Relaxed structures from a DFT study of one HF molecule in organosilicate glass (SiCOH) with one methyl group to each Si (modelled as Si22C22O33H66)

They can include metastable forms, forms that only their symmetry keeps from distorting, and reference structures, such as a clean host or a free molecule. Many lattices were held, and may come from another functional. Learned potentials proposed many of the starting structures, and made any amorphous part.

A cell of the film with one added HF (22 C, 1 F, 67 H, 33 O and 22 Si atoms), relaxed in r2SCAN+rVV10:
145
Lattice="11.9226 0.101 -0.072 0.0994 11.7058 -0.0318 -0.0716 -0.0326 11.9666" pbc="T T T"
O 4.568 4.72 0.042
O 2.173 3.632 0.132
O 0.757 1.391 0.24
O 6.115 0.21 0.402
Si 4.526 0.573 0.469
O 4.36 2.173 0.543
Si 3.654 3.616 0.814
Si 10.021 10.59 0.816
O 10.496 0.371 1.147
O 7.023 4.549 1.059
H 3.042 8.681 1.104
O 8.411 10.612 1.089
H 4.716 8.116 1.21
H 11.895 5.725 1.306
H 3.392 6.955 1.313
Si 11.772 1.309 1.504
H 8.173 7.371 1.484
H 8.391 1.991 1.623
C 3.703 7.963 1.603
H 11.909 9.259 1.624
Si 7.229 11.587 1.623
H 10.404 8.345 1.769
O 4.017 11.609 1.785
O 11.188 2.773 1.897
C 10.848 9.338 1.886
C 7.8 1.44 2.36
O 9.27 4.485 2.404
Si 7.771 5.113 2.377
C 11.924 5.478 2.373
C 7.817 6.951 2.427
C 3.598 3.983 2.612
H 6.814 7.345 2.613
H 1.342 11.212 2.639
H 6.99 2.098 2.692
Si 10.789 4.083 2.745
H 1.033 5.12 2.699
O 6.321 10.808 2.749
H 3.248 5.003 2.803
H 11.644 6.374 2.936
H 10.777 9.611 2.945
C 0.825 0.479 2.951
H 4.613 3.922 3.022
H 1.66 1.127 3.231
H 8.448 1.241 3.222
H 2.956 3.298 3.175
H 8.463 7.311 3.236
Si 4.763 11.138 3.17
Si 3.683 8.246 3.427
O 6.958 4.511 3.662
O 4.024 9.823 3.731
H 0.202 0.345 3.842
H 1.236 8.362 3.754
H 5.057 1.679 4.123
O 4.874 7.354 4.112
O 10.935 3.664 4.345
H 1.885 6.808 4.32
C 2.076 7.884 4.27
C 4.596 0.753 4.48
H 3.563 0.987 4.763
H 0.573 3.157 4.814
F 1.459 2.909 5.08
H 11.594 7.492 5.2
Si 7.189 4.766 5.256
H 2.097 8.263 5.299
H 5.13 0.44 5.384
H 9.829 7.292 5.358
O 8.788 4.671 5.524
O 6.77 6.291 5.61
Si 5.431 7.212 5.636
H 6.47 9.421 5.64
Si 10.158 3.862 5.792
H 9.319 1.55 5.907
C 10.754 7.519 5.899
H 5.193 3.547 5.989
H 6.629 2.514 6.072
H 0.115 11.3 6.06
C 6.258 3.53 6.244
H 1.868 11.136 6.178
H 10.677 8.535 6.299
C 5.849 8.86 6.348
O 4.272 6.427 6.471
H 4.942 9.446 6.536
C 9.848 2.232 6.581
O 11.116 4.788 6.713
C 0.978 11.503 6.703
H 0.981 0.883 6.833
H 10.776 1.747 6.893
H 6.357 3.754 7.311
Si 10.956 6.313 7.276
H 6.411 8.758 7.282
H 3.683 1.179 7.543
H 9.229 2.369 7.475
H 2.257 4.356 7.669
H 3.867 3.69 7.975
Si 3.888 6.153 8.027
O 0.931 9.031 8.03
H 4.775 11.551 8.127
O 9.631 6.347 8.227
H 8.232 11.368 8.229
C 3.17 4.483 8.261
O 0.348 6.488 8.267
Si 0.803 10.624 8.31
C 4.169 0.775 8.437
O 2.847 7.305 8.503
H 4.938 1.489 8.754
Si 1.307 7.672 8.84
O 5.25 6.335 8.9
O 11.281 11.026 8.932
O 9.836 8.828 9.046
H 2.917 4.333 9.316
O 7.533 7.585 9.258
O 1.988 11.031 9.347
C 8.483 11.364 9.295
Si 9.137 7.389 9.373
H 5.117 9.448 9.429
H 5.902 3.674 9.535
H 8.546 0.696 9.64
Si 9.979 10.344 9.629
H 11.141 2.858 9.735
Si 2.947 0.485 9.784
H 0.144 4.266 9.796
Si 6.091 7.264 9.935
H 7.618 10.984 9.85
H 7.605 3.857 9.995
O 2.142 1.864 10.093
C 5.239 8.838 10.331
C 11.718 3.547 10.362
C 6.601 3.631 10.375
C 1.138 7.897 10.661
H 4.242 8.665 10.745
H 6.606 2.61 10.772
H 10.702 6.512 11.037
C 9.635 6.751 11.03
H 0.137 8.224 10.955
H 1.844 8.671 10.983
H 11.044 3.959 11.12
H 5.811 9.428 11.056
O 3.8 11.676 11.104
Si 1.196 2.556 11.222
H 1.38 6.974 11.2
O 10.222 10.191 11.23
H 9.082 5.843 11.289
O 6.356 6.373 11.274
Si 6.088 4.821 11.686
H 9.447 7.495 11.809

A cell of the film with one added HF (22 C, 1 F, 67 H, 33 O and 22 Si atoms), relaxed in r2SCAN+rVV10:
145
Lattice="11.9226 0.101 -0.072 0.0994 11.7058 -0.0318 -0.0716 -0.0326 11.9666" pbc="T T T"
O 2.305 3.704 0.07
O 4.709 4.772 0.072
O 6.152 0.163 0.242
O 0.853 1.499 0.281
Si 4.587 0.594 0.377
O 4.481 2.203 0.397
Si 10.112 10.585 0.734
Si 3.781 3.63 0.757
O 8.492 10.635 0.932
O 7.182 4.629 1.042
O 10.607 0.36 1.055
H 4.603 7.974 1.14
H 3.004 8.732 1.052
H 8.395 2.047 1.336
H 3.154 6.989 1.337
Si 11.871 1.264 1.517
Si 7.306 11.609 1.453
H 8.267 7.416 1.568
C 3.594 7.965 1.568
H 10.477 8.334 1.687
H 11.965 9.287 1.656
O 4.124 11.71 1.748
C 10.886 9.336 1.844
C 7.835 1.508 2.107
O 11.27 2.67 2.067
H 0.494 5.383 2.143
H 7.006 2.151 2.421
O 9.42 4.511 2.408
Si 7.913 5.128 2.396
H 1.633 11.187 2.365
C 7.924 6.965 2.502
C 3.688 3.882 2.577
O 6.441 10.841 2.619
H 6.908 7.326 2.69
H 3.258 4.859 2.819
C 0.974 0.305 2.85
H 10.733 9.606 2.895
H 8.497 1.355 2.965
H 4.696 3.856 3.007
Si 10.796 3.899 2.989
H 3.08 3.11 3.062
C 0.148 5.116 3.148
Si 4.905 11.174 3.09
H 1.714 0.989 3.281
H 8.558 7.331 3.316
Si 3.663 8.315 3.38
H 11.659 6.118 3.543
O 4.156 9.858 3.625
H 0.452 11.623 3.628
O 7.096 4.473 3.655
H 1.013 4.793 3.735
H 1.271 8.733 3.846
H 5.264 1.671 4.117
O 4.793 7.339 4.057
H 1.737 7.08 4.293
C 2.066 8.123 4.289
F 10.166 0.696 4.431
H 10.347 1.641 4.448
C 4.795 0.74 4.451
O 10.554 3.24 4.5
H 3.775 0.972 4.774
H 11.521 7.764 5.168
H 5.349 0.379 5.325
Si 7.173 4.784 5.255
H 9.787 7.372 5.311
H 2.181 8.438 5.334
O 6.746 6.326 5.508
Si 5.388 7.212 5.567
H 6.411 9.428 5.585
O 8.727 4.696 5.71
H 5.099 3.61 5.88
C 10.69 7.649 5.867
Si 10.072 3.841 5.968
H 0.08 11.565 6.026
H 6.518 2.571 6.106
H 1.838 11.351 6.09
C 6.144 3.595 6.205
H 10.513 8.621 6.338
C 5.788 8.861 6.287
O 4.282 6.381 6.433
O 11.193 4.887 6.509
H 4.883 9.445 6.485
H 9.099 1.708 6.69
C 0.963 11.684 6.662
H 0.985 1.048 6.9
C 9.778 2.447 7.126
Si 11.021 6.383 7.159
H 6.353 8.749 7.218
H 6.175 3.865 7.266
H 10.693 1.923 7.411
H 3.748 1.241 7.534
H 2.215 4.449 7.786
O 0.988 9.124 7.882
H 9.314 2.842 8.037
Si 3.916 6.205 8.007
H 3.816 3.744 8.079
O 0.461 6.565 8.074
H 4.81 11.602 8.139
O 9.769 6.316 8.207
Si 0.811 10.705 8.212
H 8.195 11.296 8.242
C 3.151 4.572 8.34
C 4.201 0.827 8.441
O 2.925 7.424 8.418
Si 1.365 7.768 8.699
H 4.964 1.533 8.788
O 11.278 11.05 8.83
O 5.288 6.368 8.866
O 9.906 8.809 8.985
O 7.611 7.542 9.148
Si 9.215 7.367 9.318
O 1.979 11.093 9.277
C 8.485 11.297 9.298
H 2.925 4.484 9.408
H 5.247 9.498 9.379
H 6.027 3.708 9.539
H 8.521 0.633 9.642
Si 10.024 10.327 9.57
Si 2.938 0.529 9.751
H 0.165 4.34 9.819
H 11.11 2.969 9.887
Si 6.178 7.285 9.872
H 7.654 10.885 9.881
H 7.729 3.913 9.99
O 2.136 1.911 10.057
C 5.36 8.877 10.273
C 6.73 3.677 10.377
C 11.764 3.655 10.438
C 1.16 7.963 10.518
H 4.36 8.714 10.685
H 6.747 2.658 10.778
H 0.162 8.291 10.816
H 1.871 8.722 10.864
C 9.644 6.777 11.01
H 1.393 7.025 11.037
H 5.939 9.449 11.007
H 10.726 6.679 11.133
O 3.759 11.689 11.078
Si 1.261 2.636 11.224
H 11.169 4.119 11.232
H 9.19 5.803 11.217
O 6.453 6.421 11.227
O 10.345 10.171 11.156
Si 6.222 4.877 11.683
H 9.275 7.482 11.759

A cell of the film (22 C, 66 H, 33 O and 22 Si atoms), relaxed in r2SCAN+rVV10:
143
Lattice="11.9226 0.101 -0.072 0.0994 11.7058 -0.0318 -0.0716 -0.0326 11.9666" pbc="T T T"
O 4.565 4.745 -0.038
O 2.183 3.636 0.1
O 0.756 1.405 0.233
O 6.13 0.225 0.42
Si 4.546 0.6 0.493
O 4.389 2.203 0.501
Si 3.672 3.643 0.758
Si 10.036 10.592 0.828
O 6.963 4.593 1.084
H 3.058 8.797 1.114
O 8.428 10.633 1.113
O 10.531 0.36 1.175
H 4.702 8.15 1.212
H 3.322 7.055 1.314
Si 11.751 1.378 1.493
H 0.127 5.626 1.482
H 8.043 7.457 1.454
H 8.385 2.051 1.569
C 3.684 8.046 1.608
H 11.92 9.256 1.628
Si 7.259 11.627 1.637
H 10.421 8.328 1.741
O 11.109 2.84 1.777
O 4.047 11.697 1.843
C 10.856 9.322 1.881
C 7.833 1.497 2.333
O 9.283 4.632 2.298
Si 7.762 5.187 2.362
C 7.738 7.026 2.411
C 0.049 5.359 2.542
C 3.638 4.025 2.558
H 6.73 7.385 2.634
H 7.025 2.145 2.688
Si 10.752 4.107 2.72
H 3.277 5.041 2.749
O 6.357 10.873 2.785
H 1.319 11.391 2.808
H 1.042 5.059 2.885
H 10.771 9.576 2.944
C 0.806 0.685 3.008
H 4.656 3.969 2.959
H 11.676 6.357 3.024
H 3.006 3.328 3.118
H 8.518 1.321 3.171
H 1.649 1.355 3.207
H 8.403 7.412 3.192
Si 4.803 11.197 3.211
Si 3.675 8.315 3.435
O 7.024 4.545 3.673
H 1.235 8.509 3.787
O 4.058 9.879 3.756
H 0.179 0.659 3.906
O 4.842 7.385 4.113
H 5.088 1.728 4.192
O 10.763 3.587 4.268
H 1.834 6.917 4.292
C 2.063 7.987 4.279
C 4.638 0.793 4.541
H 3.603 1.006 4.831
H 11.57 7.57 5.191
Si 7.214 4.814 5.269
H 2.106 8.328 5.32
H 5.178 0.474 5.438
H 9.816 7.319 5.377
O 8.793 4.722 5.61
O 6.771 6.342 5.59
Si 5.415 7.233 5.63
H 6.402 9.463 5.646
Si 10.16 3.859 5.755
C 10.747 7.548 5.909
H 9.248 1.588 6.01
H 5.193 3.602 5.965
H 6.63 2.572 6.096
H 0.167 11.324 6.077
C 6.251 3.588 6.243
H 1.924 11.198 6.214
H 10.654 8.544 6.351
C 5.81 8.879 6.362
O 4.273 6.413 6.459
C 9.839 2.271 6.629
O 11.188 4.793 6.606
H 4.899 9.446 6.585
C 1.018 11.525 6.737
H 0.987 0.902 6.918
H 10.761 1.756 6.911
Si 11.011 6.292 7.231
H 6.328 3.828 7.308
H 6.401 8.772 7.276
H 9.274 2.466 7.548
H 3.776 1.152 7.599
H 2.279 4.363 7.767
H 3.903 3.684 7.988
Si 3.933 6.153 8.028
O 0.986 9.017 8.01
H 8.337 11.264 8.118
O 9.726 6.286 8.24
O 0.43 6.463 8.188
H 4.861 11.533 8.21
C 3.226 4.482 8.304
Si 0.849 10.602 8.323
C 4.239 0.752 8.508
O 2.904 7.304 8.525
H 4.991 1.473 8.845
Si 1.349 7.65 8.815
O 5.32 6.345 8.857
O 11.329 10.99 8.953
O 9.943 8.758 9.085
O 7.617 7.554 9.232
C 8.511 11.256 9.2
H 3.027 4.341 9.371
Si 9.215 7.324 9.381
H 5.198 9.467 9.381
O 2.038 10.995 9.36
H 6.003 3.673 9.522
H 8.506 0.59 9.565
Si 10.021 10.294 9.626
H 11.17 2.848 9.681
H 0.185 4.249 9.739
H 7.627 10.83 9.686
Si 2.979 0.456 9.819
Si 6.161 7.271 9.896
O 2.16 1.835 10.089
H 7.684 3.864 10.051
C 11.745 3.539 10.308
C 5.321 8.856 10.281
C 6.666 3.644 10.392
C 1.142 7.848 10.635
H 4.324 8.684 10.696
H 6.655 2.628 10.803
H 0.141 8.176 10.923
C 9.654 6.675 11.05
H 1.852 8.607 10.982
H 5.893 9.443 11.009
H 11.065 3.964 11.053
H 10.726 6.465 11.11
Si 1.205 2.551 11.199
O 6.385 6.394 11.25
H 1.371 6.912 11.159
O 10.214 10.206 11.236
O 3.794 11.658 11.163
H 9.117 5.747 11.271
Si 6.1 4.849 11.669
H 9.404 7.399 11.83

A cell of the film with one added HF (22 C, 1 F, 67 H, 33 O and 22 Si atoms), relaxed in r2SCAN+rVV10:
145
Lattice="12.3945 -0.1529 0.0934 -0.1521 12.0076 0.1371 0.0972 0.1353 11.3159" pbc="T T T"
H 4.454 3.732 0.104
H 5.058 2.079 0.27
H 11.285 10.932 0.338
H 11.904 2.774 0.406
H 6.17 3.446 0.437
H 5.035 10.081 0.446
C 5.362 11.124 0.366
H 1.13 0.682 0.475
Si 0.108 5.295 0.522
Si 7.206 11.257 0.49
H 7.573 1.674 0.677
C 5.157 3.098 0.655
C 5.668 6.698 0.693
H 4.635 6.335 0.775
H 2.538 1.594 1.02
H 9.204 3.481 1.017
H 9.718 7.218 0.974
C 9.103 8.118 1.078
H 2.448 11.832 1.111
C 1.956 0.682 1.191
H 8.437 5.069 1.153
H 6.318 5.985 1.209
H 5.724 7.649 1.238
C 0.728 8.804 1.173
H 1.147 9.814 1.199
H 4.885 11.695 1.172
O 1.505 5.118 1.332
H 12.067 8.72 1.547
H 9.701 8.871 1.6
C 8.866 4.242 1.729
O 11.368 5.541 1.721
H 8.256 7.886 1.731
H 1.237 8.206 1.937
O 7.652 10.851 2.008
H 8.075 3.813 2.349
Si 4.773 3.188 2.45
H 3.949 8.92 2.52
O 3.347 3.913 2.707
Si 10.287 4.849 2.725
H 9.143 1.537 2.8
Si 2.158 4.989 2.793
Si 1.307 0.643 2.913
O 4.674 1.702 3.12
O 0.527 2.033 3.202
O 2.739 6.428 3.242
O 0.123 11.417 3.232
O 5.912 4.028 3.263
O 9.97 10.617 3.255
Si 8.442 11.191 3.376
O 10.982 3.606 3.518
C 8.596 0.994 3.577
H 7.576 1.393 3.618
H 11.571 8.086 3.639
C 4.041 8.904 3.611
O 9.853 5.976 3.811
O 1.07 4.52 3.895
H 5.037 9.283 3.864
O 2.515 0.436 3.994
H 3.293 9.595 4.016
Si 0.005 3.293 4.077
Si 11.34 10.509 4.139
O 5.201 6.378 4.243
Si 3.792 7.188 4.22
Si 3.88 1.184 4.457
H 9.092 1.224 4.526
C 11.812 8.757 4.467
Si 5.991 5.002 4.557
H 0.493 8.836 4.572
O 7.671 10.398 4.577
O 7.534 5.316 4.846
O 8.318 7.851 4.799
Si 8.808 6.316 5.005
H 5.182 11.24 4.965
O 3.45 2.487 5.343
H 11.284 8.383 5.349
C 4.971 0.071 5.426
Si 7.972 9.201 5.638
O 11.072 11.3 5.555
O 3.192 7.177 5.737
H 5.853 0.621 5.775
C 12.203 2.706 5.941
O 5.36 4.259 5.853
H 11.478 1.892 6.04
H 0.236 6.186 5.95
H 5.662 8.57 6.216
H 0.763 2.518 6.261
H 4.298 11.68 6.439
Si 4.026 3.53 6.451
H 11.859 3.56 6.533
O 9.284 9.6 6.517
O 2.89 4.673 6.672
C 9.53 6.079 6.681
H 8.744 0.602 6.804
H 9.879 5.05 6.819
C 6.542 8.938 6.752
Si 2.5 6.234 6.866
C 0.684 6.46 6.91
H 10.369 6.754 6.866
Si 10.286 10.823 6.904
H 0.433 7.507 7.12
H 3.719 9.524 7.106
H 6.266 9.854 7.284
C 9.477 0.203 7.514
H 8.778 6.282 7.452
H 6.808 8.198 7.513
H 0.234 5.85 7.7
H 10.116 1.028 7.844
H 2.098 9.646 7.821
O 11.392 10.244 7.946
H 5.398 2.164 7.965
C 4.395 2.602 7.999
C 3.167 9.571 8.047
H 3.673 1.785 8.106
H 6.4 5.682 8.185
O 3.148 6.693 8.317
H 8.773 11.836 8.522
H 3.461 10.485 8.576
H 4.315 3.222 8.893
Si 3.508 8.11 9.107
C 6.296 5.49 9.26
H 5.392 4.895 9.405
H 2.986 5.507 9.372
Si 11.337 9.804 9.513
H 7.152 4.883 9.576
O 5.052 8.041 9.562
O 0.246 9.025 9.673
O 9.982 8.942 9.755
F 2.926 4.778 9.999
O 7.638 7.82 10.04
Si 6.201 7.066 10.22
H 7.791 1.414 10.274
H 0.591 3.615 10.26
H 11.256 3.868 10.426
O 2.58 8.112 10.439
H 10.514 11.94 10.382
H 12.281 11.892 10.363
C 11.382 11.306 10.584
Si 8.684 8.849 10.732
H 5.093 11.647 10.724
O 0.366 6.672 10.805
Si 1.001 8.171 10.835
O 8.008 10.333 10.78
C 12.165 3.738 11.023
C 8.077 1.087 11.28
H 9.169 1.13 11.355

A cell of the film with one added HF (22 C, 1 F, 67 H, 33 O and 22 Si atoms), relaxed in r2SCAN+rVV10:
145
Lattice="12.3945 -0.1529 0.0934 -0.1521 12.0076 0.1371 0.0972 0.1353 11.3159" pbc="T T T"
H 4.582 3.793 0.116
H 5.02 2.085 0.243
H 11.361 10.891 0.323
C 5.407 11.13 0.308
H 11.787 2.745 0.379
H 5.072 10.088 0.364
H 1.121 0.696 0.482
H 6.246 3.341 0.487
Si 0.035 5.258 0.509
Si 7.25 11.245 0.469
H 7.637 1.656 0.652
C 5.201 3.077 0.666
C 5.752 6.665 0.733
H 4.705 6.355 0.848
H 2.523 1.616 1.036
H 9.777 7.213 1.001
H 9.167 3.448 1.065
C 9.164 8.115 1.093
C 0.827 8.755 1.121
H 1.31 9.737 1.122
H 4.918 11.691 1.113
H 2.447 11.854 1.105
C 1.949 0.697 1.196
O 1.476 5.032 1.237
H 8.437 5.056 1.163
H 6.383 5.921 1.227
H 5.869 7.611 1.277
H 12.178 8.745 1.513
H 9.765 8.878 1.597
C 8.841 4.23 1.759
O 11.356 5.505 1.762
H 8.322 7.896 1.758
H 1.311 8.14 1.887
O 7.659 10.848 1.999
H 4.046 8.819 2.323
Si 4.753 3.16 2.448
H 8.037 3.829 2.38
O 3.281 3.808 2.631
Si 2.134 4.933 2.707
H 9.119 1.548 2.837
Si 10.262 4.824 2.762
Si 1.303 0.637 2.919
O 4.707 1.686 3.142
O 2.777 6.361 3.096
O 0.501 2.014 3.218
O 0.137 11.396 3.228
O 5.821 4.076 3.272
O 9.97 10.639 3.261
C 4.066 8.863 3.417
Si 8.433 11.193 3.377
C 8.555 0.992 3.591
H 7.526 1.372 3.599
O 10.949 3.579 3.554
H 11.578 8.093 3.593
H 5.05 9.238 3.718
H 3.308 9.588 3.735
O 1.039 4.523 3.822
O 9.832 5.956 3.842
O 2.519 0.446 3.993
Si -0.005 3.289 4.079
Si 3.716 7.203 4.125
Si 11.342 10.504 4.138
O 5.093 6.364 4.385
C 11.794 8.743 4.445
Si 3.887 1.177 4.471
H 9.006 1.225 4.561
Si 5.947 5.017 4.58
H 0.467 8.813 4.587
O 7.661 10.383 4.565
O 7.488 5.338 4.835
O 8.318 7.849 4.826
Si 8.785 6.309 5.03
H 5.157 11.221 5.043
O 3.457 2.497 5.337
H 11.233 8.352 5.299
C 4.95 0.074 5.477
O 2.954 7.341 5.554
Si 7.969 9.21 5.648
O 11.096 11.293 5.558
H 5.833 0.621 5.83
O 5.423 4.18 5.902
C 12.243 2.742 5.957
H 11.49 1.96 6.095
H 0.163 6.205 6.116
H 5.648 8.614 6.211
H 0.802 2.522 6.25
Si 3.952 3.6 6.416
O 2.901 4.825 6.391
H 11.95 3.618 6.543
O 9.28 9.623 6.519
H 4.253 11.714 6.489
H 6.718 3.373 6.615
C 9.478 6.029 6.709
Si 2.497 6.358 6.777
C 6.533 8.956 6.758
H 8.815 0.665 6.87
H 9.737 4.974 6.852
H 10.366 6.638 6.895
Si 10.309 10.825 6.91
F 7.379 2.804 7.001
C 0.688 6.505 7.03
H 0.413 7.542 7.254
H 3.808 9.68 7.254
H 6.275 9.873 7.298
H 8.741 6.294 7.476
H 6.777 8.202 7.512
C 9.543 0.211 7.551
H 10.207 1.008 7.902
H 0.336 5.884 7.861
H 2.17 9.715 7.93
O 11.417 10.205 7.93
C 4.101 2.83 8.082
O 3.345 6.77 8.101
H 3.371 2.017 8.165
H 6.443 5.703 8.2
C 3.233 9.634 8.182
H 5.097 2.411 8.255
H 8.835 11.838 8.554
H 3.501 10.499 8.799
H 3.887 3.549 8.876
Si 3.572 8.062 9.079
C 6.33 5.475 9.266
H 5.415 4.889 9.375
Si 11.38 9.766 9.496
H 7.175 4.843 9.563
O 5.092 8.02 9.629
O 0.29 8.983 9.641
O 10.029 8.906 9.759
O 7.69 7.783 10.064
H 7.883 1.396 10.249
H 0.412 3.586 10.195
Si 6.249 7.039 10.25
H -0.039 11.992 10.248
H 11.099 3.874 10.449
O 2.576 7.904 10.359
H 10.589 11.912 10.375
C 11.45 11.267 10.569
Si 8.735 8.823 10.741
H 5.162 11.668 10.664
O 0.281 6.636 10.798
Si 1.022 8.09 10.787
O 8.057 10.305 10.78
C 12.03 3.72 11.005
C 8.145 1.066 11.26
H 9.237 1.097 11.356

A cell of the film with one added HF (22 C, 1 F, 67 H, 33 O and 22 Si atoms), relaxed in r2SCAN+rVV10:
145
Lattice="12.3945 -0.1529 0.0934 -0.1521 12.0076 0.1371 0.0972 0.1353 11.3159" pbc="T T T"
H 4.575 3.811 0.109
H 5.022 2.105 0.222
H 11.777 2.768 0.253
H 11.238 10.928 0.398
H 1.171 0.656 0.513
H 6.248 3.363 0.451
Si 0.095 5.257 0.455
C 5.206 3.096 0.646
C 5.291 11.157 0.631
Si 7.133 11.252 0.559
H 7.616 1.649 0.707
C 5.638 6.801 0.717
H 4.591 6.497 0.845
H 4.955 10.122 0.755
H 9.674 7.254 0.914
H 2.638 1.482 1.047
H 9.186 3.503 0.993
C 9.059 8.152 1.048
H 2.44 11.72 1.14
C 2.002 0.608 1.222
O 1.509 4.99 1.22
H 8.419 5.086 1.179
H 6.268 6.051 1.206
C 0.674 8.749 1.168
H 1.046 9.776 1.224
H 5.764 7.743 1.264
H 4.909 11.747 1.472
H 12.014 8.605 1.555
H 9.671 8.902 1.556
C 8.865 4.249 1.728
O 11.39 5.505 1.683
H 8.234 7.906 1.725
H 1.219 8.153 1.909
O 7.78 10.796 1.977
Si 4.798 3.178 2.439
H 8.092 3.808 2.36
H 3.758 8.953 2.506
O 3.336 3.841 2.648
H 9.248 1.487 2.743
Si 10.311 4.83 2.704
Si 2.158 4.931 2.696
Si 1.357 0.62 2.945
O 4.745 1.7 3.127
O 2.749 6.383 3.081
O 0.542 2.003 3.172
O 5.899 4.074 3.237
O 10.051 10.555 3.272
O 0.199 11.379 3.309
Si 8.531 11.152 3.367
C 8.692 0.961 3.526
H 7.671 1.362 3.55
O 10.992 3.569 3.479
C 3.909 8.897 3.589
O 1.073 4.508 3.817
O 9.925 5.963 3.8
H 11.728 8.06 3.773
H 4.915 9.272 3.805
O 2.565 0.486 4.032
Si 0.023 3.272 4.035
H 3.183 9.569 4.061
O 5.148 6.407 4.213
Si 3.703 7.157 4.152
Si 11.397 10.484 4.2
Si 3.954 1.2 4.48
H 9.178 1.208 4.475
Si 5.997 5.067 4.516
C 11.881 8.753 4.605
O 7.715 10.39 4.553
O 7.537 5.437 4.729
O 8.518 7.904 4.821
H 0.543 8.867 4.803
H 5.142 11.183 4.949
Si 8.872 6.33 4.98
C 5.035 0.051 5.412
O 3.563 2.517 5.362
H 11.29 8.383 5.448
O 3.033 7.078 5.625
Si 8.005 9.213 5.643
O 11.065 11.321 5.574
H 5.978 0.539 5.683
O 5.45 4.316 5.845
C 12.257 2.703 5.907
H 11.616 1.823 6.017
H 5.726 8.378 6.008
H 0.238 6.014 6.113
H 0.847 2.617 6.227
Si 4.152 3.549 6.479
H 11.832 3.527 6.487
H 4.409 11.714 6.472
C 6.515 8.816 6.628
O 9.215 9.715 6.612
C 9.517 5.965 6.665
H 8.819 0.783 6.8
O 3.007 4.659 6.782
H 9.78 4.907 6.768
Si 2.536 6.213 6.915
H 10.4 6.562 6.906
Si 10.266 10.914 6.938
C 0.71 6.324 7.051
H 3.67 9.632 7.082
H 6.123 9.697 7.141
H 0.412 7.359 7.256
H 8.754 6.193 7.419
H 6.778 8.086 7.401
C 9.548 0.37 7.506
H 5.325 1.796 7.733
H 10.246 1.166 7.783
H 0.325 5.704 7.867
H 2.087 9.815 7.862
C 4.595 2.575 7.976
C 3.162 9.707 8.048
O 11.365 10.331 7.987
H 6.245 5.741 8.209
O 3.258 6.842 8.227
H 8.987 0.078 8.4
H 3.698 2.072 8.356
H 3.52 10.612 8.551
H 5.011 3.181 8.781
F 6.4 11.286 8.759
Si 3.501 8.217 9.071
H 5.033 5.154 9.341
C 6.041 5.572 9.273
H 6.899 10.768 9.393
Si 11.285 9.853 9.537
H 6.755 4.829 9.643
O 5.031 8.214 9.613
O 0.138 9.004 9.681
O 9.877 9.065 9.741
O 7.612 7.777 10.011
H 0.498 3.598 10.13
Si 6.113 7.149 10.227
H 10.742 0.021 10.287
H 7.601 1.382 10.3
H 11.197 3.952 10.301
O 2.53 8.175 10.383
H -0.052 11.99 10.381
C 11.393 11.321 10.65
Si 8.597 8.857 10.71
O 7.763 10.289 10.745
O 0.384 6.644 10.762
Si 0.965 8.167 10.805
C 12.089 3.748 10.904
H 4.943 11.674 11.021
H 9.1 1.067 11.202
C 8.007 1.053 11.263
